Relaxed point defects in V2O5 (Pnma)

Each is one defect in a periodic cell, named by the atoms that it adds and removes. Nearby atoms may have rearranged, and its site needn't be the most stable one. Unless it was free, the lattice is the bulk crystal's, which may come from another functional.

Os in place of one V atom (O60OsV23, charge -1, atomic moments summing to 1.9 μB), loosely relaxed in r2SCAN+rVV10:
84
Lattice="0 0 9.849 9.8973 0 0 0 10.6659 0" pbc="T T T"
V 3.681 4.48 0.2
V 3.682 7.964 0.201
Os 3.829 0.889 0.358
O 0.634 2.673 0.441
O 0.635 6.22 0.396
O 4.281 6.221 0.363
O 0.635 9.767 0.444
O 4.312 2.772 0.472
O 4.312 9.67 0.477
V 0.673 4.443 1.044
V 0.674 7.996 1.046
V 0.615 0.887 1.123
O 7.168 2.783 1.116
O 7.108 6.221 1.11
O 7.172 9.658 1.113
O 2.391 4.48 1.449
O 2.311 0.89 1.503
O 2.391 7.96 1.451
O 4.786 0.89 2.332
O 9.735 0.889 2.529
O 4.893 4.519 2.454
O 9.814 4.464 2.454
O 4.892 7.925 2.456
O 9.814 7.974 2.455
O 7.267 0.883 3.47
O 7.353 4.451 3.505
O 7.352 7.996 3.503
V 5.557 0.89 3.788
O 2.118 2.676 3.764
O 2.118 6.218 3.787
O 2.125 9.765 3.768
V 5.63 4.457 3.874
V 5.63 7.989 3.875
O 5.533 2.659 4.431
O 5.532 9.784 4.433
O 9.184 2.675 4.521
O 5.596 6.222 4.532
O 9.191 9.767 4.522
O 9.191 6.222 4.559
V 8.638 0.889 4.694
V 8.648 4.443 4.757
V 8.648 8.001 4.754
V 1.235 2.662 5.093
V 1.24 6.218 5.119
V 1.236 9.774 5.094
O 0.681 0.886 5.281
O 4.294 0.89 5.308
O 0.699 4.436 5.315
O 0.701 8.002 5.315
O 4.322 4.44 5.385
O 4.322 8.005 5.388
O 7.768 0.884 6.032
V 4.252 2.658 5.973
V 4.263 6.223 6.004
V 4.251 9.788 5.975
O 7.766 4.428 6.088
O 7.766 8.017 6.086
O 2.533 2.637 6.349
O 2.539 6.22 6.369
O 2.534 9.804 6.353
O 0.084 6.221 7.344
O 0.09 2.631 7.389
O 4.996 2.601 7.394
O 5.005 6.22 7.421
O 0.091 9.809 7.392
O 5 9.843 7.395
O 7.495 2.62 8.378
O 7.508 6.222 8.366
O 7.495 9.82 8.377
O 2.98 0.881 8.727
O 2.807 4.423 8.711
O 2.806 8.021 8.714
V 9.227 2.657 8.796
V 9.23 6.22 8.758
V 9.226 9.782 8.797
O 9.24 0.886 9.449
O 9.251 4.44 9.378
O 5.682 4.461 9.401
O 5.68 7.982 9.401
O 9.252 8 9.381
O 5.688 0.888 9.619
V 6.23 6.221 9.624
V 6.26 2.755 9.652
V 6.259 9.688 9.651

Os in place of one V atom (O60OsV23, charge +1), loosely relaxed in r2SCAN+rVV10:
84
Lattice="0 0 9.849 9.8973 0 0 0 10.6659 0" pbc="T T T"
Os 3.808 0.892 0.249
V 3.673 4.491 0.271
V 3.676 7.972 0.281
O 0.63 6.227 0.418
O 4.253 6.229 0.4
O 0.616 2.682 0.458
O 4.303 2.722 0.477
O 4.308 9.735 0.508
O 0.615 9.774 0.462
V 0.609 0.896 1.123
O 7.158 2.771 1.08
V 0.657 4.451 1.059
O 7.105 6.227 1.087
V 0.653 8.004 1.062
O 7.173 9.687 1.085
O 2.324 0.897 1.446
O 2.386 4.452 1.493
O 2.381 7.996 1.496
O 4.79 0.909 2.322
O 4.883 4.506 2.444
O 4.88 7.94 2.441
O 9.757 0.897 2.539
O 9.794 4.472 2.462
O 9.787 7.981 2.464
O 7.266 0.898 3.449
O 7.344 4.444 3.488
O 7.341 8.012 3.486
V 5.559 0.9 3.773
O 2.113 2.672 3.773
O 2.107 6.224 3.783
O 2.11 9.786 3.763
V 5.627 4.463 3.861
V 5.625 7.996 3.857
O 5.512 2.661 4.419
O 5.505 9.801 4.408
O 9.182 2.674 4.543
O 5.574 6.229 4.507
O 9.183 9.785 4.536
O 9.182 6.229 4.567
V 8.629 0.896 4.692
V 8.636 4.452 4.748
V 8.637 8.006 4.744
V 1.235 2.671 5.102
V 1.24 6.229 5.119
V 1.235 9.787 5.095
O 0.672 0.896 5.286
O 4.308 0.898 5.318
O 0.691 4.445 5.306
O 0.691 8.014 5.299
O 4.341 4.445 5.396
O 4.344 8.014 5.392
O 7.758 0.891 6.024
V 4.25 2.667 5.981
V 4.262 6.23 6.009
V 4.25 9.793 5.976
O 7.756 4.439 6.078
O 7.76 8.02 6.075
O 2.535 2.645 6.363
O 2.539 6.233 6.371
O 2.535 9.809 6.355
O 0.102 2.64 7.408
O 4.991 2.613 7.405
O 0.086 6.228 7.364
O 4.997 6.232 7.43
O 0.101 9.811 7.411
O 4.989 9.845 7.401
O 7.492 2.622 8.347
O 7.496 6.23 8.355
O 7.491 9.832 8.35
O 2.943 0.882 8.679
V 9.219 2.667 8.799
O 2.811 4.431 8.778
V 9.22 6.227 8.766
O 2.821 8.042 8.784
V 9.219 9.786 8.802
O 9.246 4.449 9.387
O 5.654 4.467 9.431
O 5.655 7.996 9.439
O 9.247 8.005 9.389
O 9.237 0.895 9.453
O 5.664 0.894 9.57
V 6.26 2.77 9.611
V 6.225 6.231 9.608
V 6.267 9.691 9.622

Os in place of one V atom (O60OsV23, charge +3), loosely relaxed in r2SCAN+rVV10:
84
Lattice="0 0 9.849 9.8973 0 0 0 10.6659 0" pbc="T T T"
V 3.695 4.499 0.291
V 3.691 7.943 0.28
O 4.213 6.222 0.417
Os 3.79 0.891 0.497
O 0.679 2.618 0.468
O 4.269 2.636 0.515
O 0.674 6.221 0.48
O 0.679 9.824 0.464
O 4.26 9.81 0.491
O 7.136 2.66 0.956
O 7.12 9.78 0.96
V 0.485 0.888 1.064
V 0.692 4.447 1.087
O 7.056 6.226 1.074
V 0.694 7.996 1.085
O 2.414 4.377 1.521
O 2.417 8.071 1.516
O 2.371 0.885 1.564
O 4.829 0.879 2.33
O 4.898 4.443 2.411
O 4.9 8.008 2.414
O 9.643 0.887 2.464
O 9.802 4.428 2.466
O 9.808 8.016 2.466
O 7.276 0.888 3.544
O 7.348 4.413 3.496
O 7.35 8.028 3.496
O 2.104 2.639 3.736
O 2.116 6.223 3.737
O 2.107 9.8 3.74
V 5.581 0.886 3.825
V 5.632 4.446 3.843
V 5.634 7.997 3.845
O 5.51 2.643 4.44
O 5.516 9.797 4.449
O 5.548 6.221 4.454
O 9.205 6.22 4.544
O 9.191 2.658 4.568
O 9.192 9.783 4.569
V 8.65 0.887 4.792
V 8.649 4.449 4.756
V 8.649 7.991 4.757
V 1.25 2.667 5.081
V 1.267 6.221 5.083
V 1.252 9.774 5.084
O 0.69 0.887 5.296
O 0.714 4.438 5.286
O 0.714 8.003 5.289
O 4.374 0.887 5.384
O 4.399 4.432 5.422
O 4.397 8.009 5.423
V 4.281 2.667 6.024
V 4.3 6.221 6.022
V 4.283 9.775 6.027
O 7.807 0.888 6.138
O 7.791 4.464 6.096
O 7.791 7.977 6.096
O 2.564 2.642 6.338
O 2.573 6.219 6.337
O 2.565 9.802 6.342
O 0.166 2.639 7.417
O 0.127 6.22 7.406
O 0.166 9.801 7.415
O 4.989 2.615 7.482
O 5.017 6.22 7.46
O 4.991 9.83 7.483
O 7.545 2.701 8.255
O 7.545 9.741 8.26
O 7.536 6.22 8.377
V 9.255 2.679 8.781
O 2.831 4.392 8.806
V 9.263 6.22 8.8
O 2.82 8.035 8.799
V 9.256 9.762 8.78
O 2.878 0.905 8.91
O 9.168 0.888 9.434
O 9.309 4.429 9.415
O 5.611 8.009 9.449
O 9.308 8.012 9.415
O 5.597 0.891 9.49
V 6.274 2.725 9.463
O 5.617 4.433 9.455
V 6.267 9.718 9.46
V 6.22 6.222 9.569

Os in place of one V atom (O60OsV23, atomic moments summing to 0.9 μB), loosely relaxed in r2SCAN+rVV10:
84
Lattice="0 0 9.849 9.8973 0 0 0 10.6659 0" pbc="T T T"
V 3.679 4.481 0.193
V 3.678 7.966 0.186
Os 3.826 0.893 0.326
O 4.281 6.226 0.346
O 0.628 2.676 0.435
O 0.626 6.225 0.393
O 0.625 9.773 0.438
O 4.323 2.771 0.466
O 4.315 9.681 0.451
V 0.673 4.448 1.041
V 0.674 8.001 1.041
V 0.618 0.892 1.116
O 7.176 2.8 1.107
O 7.104 6.23 1.091
O 7.179 9.657 1.094
O 2.392 4.484 1.443
O 2.393 7.97 1.44
O 2.319 0.89 1.48
O 4.786 0.888 2.332
O 4.894 4.528 2.444
O 4.892 7.933 2.448
O 9.75 0.893 2.529
O 9.819 4.467 2.454
O 9.82 7.98 2.455
O 7.273 0.888 3.441
O 7.356 4.455 3.487
O 7.357 8.003 3.484
V 5.566 0.894 3.777
O 2.13 2.679 3.769
O 2.121 6.226 3.788
O 2.133 9.769 3.774
V 5.634 4.464 3.858
V 5.635 7.995 3.861
O 5.523 2.66 4.41
O 5.523 9.794 4.418
O 9.192 2.673 4.52
O 5.59 6.228 4.516
O 9.196 9.778 4.523
O 9.195 6.226 4.56
V 8.644 0.892 4.668
V 8.648 4.448 4.739
V 8.648 8.004 4.735
V 1.243 2.669 5.093
V 1.245 6.225 5.118
V 1.244 9.781 5.096
O 0.683 0.893 5.27
O 4.305 0.895 5.304
O 0.701 4.44 5.3
O 0.703 8.01 5.303
O 4.334 4.443 5.379
O 4.334 8.012 5.386
O 7.775 0.892 6.003
V 4.251 2.663 5.966
V 4.264 6.227 5.997
V 4.251 9.792 5.971
O 7.771 4.427 6.071
O 7.77 8.023 6.067
O 2.536 2.64 6.354
O 2.543 6.223 6.369
O 2.537 9.817 6.359
O 0.091 6.224 7.342
O 0.091 2.632 7.386
O 5.004 2.608 7.379
O 5.014 6.223 7.408
O 0.096 9.817 7.389
O 5.005 9.85 7.384
O 7.509 6.227 8.348
O 7.493 2.607 8.367
O 7.494 9.835 8.357
O 2.994 0.904 8.692
O 2.808 4.418 8.703
O 2.803 8.02 8.699
V 9.225 2.662 8.79
V 9.23 6.225 8.751
V 9.225 9.788 8.79
O 9.241 0.891 9.442
O 9.254 4.445 9.367
O 5.683 4.467 9.394
O 5.678 7.986 9.393
O 9.256 8.005 9.367
O 5.692 0.893 9.623
V 6.266 2.766 9.646
V 6.231 6.228 9.606
V 6.266 9.689 9.634

Os in place of one V atom (O60OsV23, charge +2, atomic moments summing to 0.9 μB), loosely relaxed in r2SCAN+rVV10:
84
Lattice="0 0 9.849 9.8973 0 0 0 10.6659 0" pbc="T T T"
V 3.681 4.494 0.295
V 3.68 7.947 0.289
Os 3.829 0.89 0.366
O 4.24 6.221 0.42
O 0.649 2.65 0.461
O 4.289 2.687 0.493
O 0.649 6.221 0.457
O 0.651 9.792 0.459
O 4.283 9.756 0.481
O 7.148 2.715 1.018
O 7.137 9.725 1.019
V 0.588 0.888 1.097
V 0.676 4.444 1.078
O 7.083 6.224 1.09
V 0.678 7.999 1.077
O 2.361 0.887 1.494
O 2.4 4.424 1.522
O 2.402 8.02 1.519
O 4.821 0.883 2.322
O 4.892 4.476 2.437
O 4.894 7.971 2.439
O 9.725 0.887 2.495
O 9.795 4.44 2.466
O 9.797 8.003 2.466
O 7.277 0.888 3.507
O 7.35 4.421 3.493
O 7.351 8.021 3.493
V 5.575 0.887 3.799
O 2.11 2.65 3.757
O 2.12 6.222 3.763
O 2.111 9.791 3.759
V 5.635 4.45 3.859
V 5.636 7.992 3.86
O 5.512 2.645 4.431
O 5.516 9.796 4.436
O 5.569 6.221 4.49
O 9.201 6.221 4.55
O 9.191 2.661 4.559
O 9.191 9.781 4.56
V 8.645 0.887 4.753
V 8.648 4.447 4.751
V 8.648 7.994 4.752
V 1.247 2.665 5.095
V 1.259 6.221 5.102
V 1.247 9.776 5.097
O 0.685 0.888 5.297
O 0.707 4.438 5.296
O 0.707 8.003 5.298
O 4.351 0.887 5.359
O 4.38 4.433 5.418
O 4.379 8.009 5.419
V 4.273 2.661 6.01
V 4.286 6.221 6.023
V 4.274 9.781 6.012
O 7.791 0.888 6.094
O 7.781 4.454 6.087
O 7.78 7.987 6.087
O 2.557 2.641 6.353
O 2.561 6.22 6.356
O 2.557 9.802 6.354
O 0.145 2.636 7.415
O 0.109 6.22 7.384
O 0.146 9.805 7.414
O 4.995 2.609 7.454
O 5.009 6.219 7.453
O 4.997 9.835 7.455
O 7.525 2.664 8.303
O 7.527 9.778 8.304
O 7.521 6.221 8.374
O 2.952 0.898 8.781
V 9.248 2.668 8.793
O 2.818 4.415 8.806
V 9.249 6.22 8.785
O 2.813 8.019 8.802
V 9.249 9.773 8.792
O 9.225 0.888 9.444
O 9.287 4.437 9.401
O 5.637 4.451 9.447
O 5.634 7.991 9.442
O 9.287 8.005 9.4
O 5.644 0.889 9.526
V 6.271 2.751 9.535
V 6.268 9.691 9.531
V 6.228 6.221 9.595
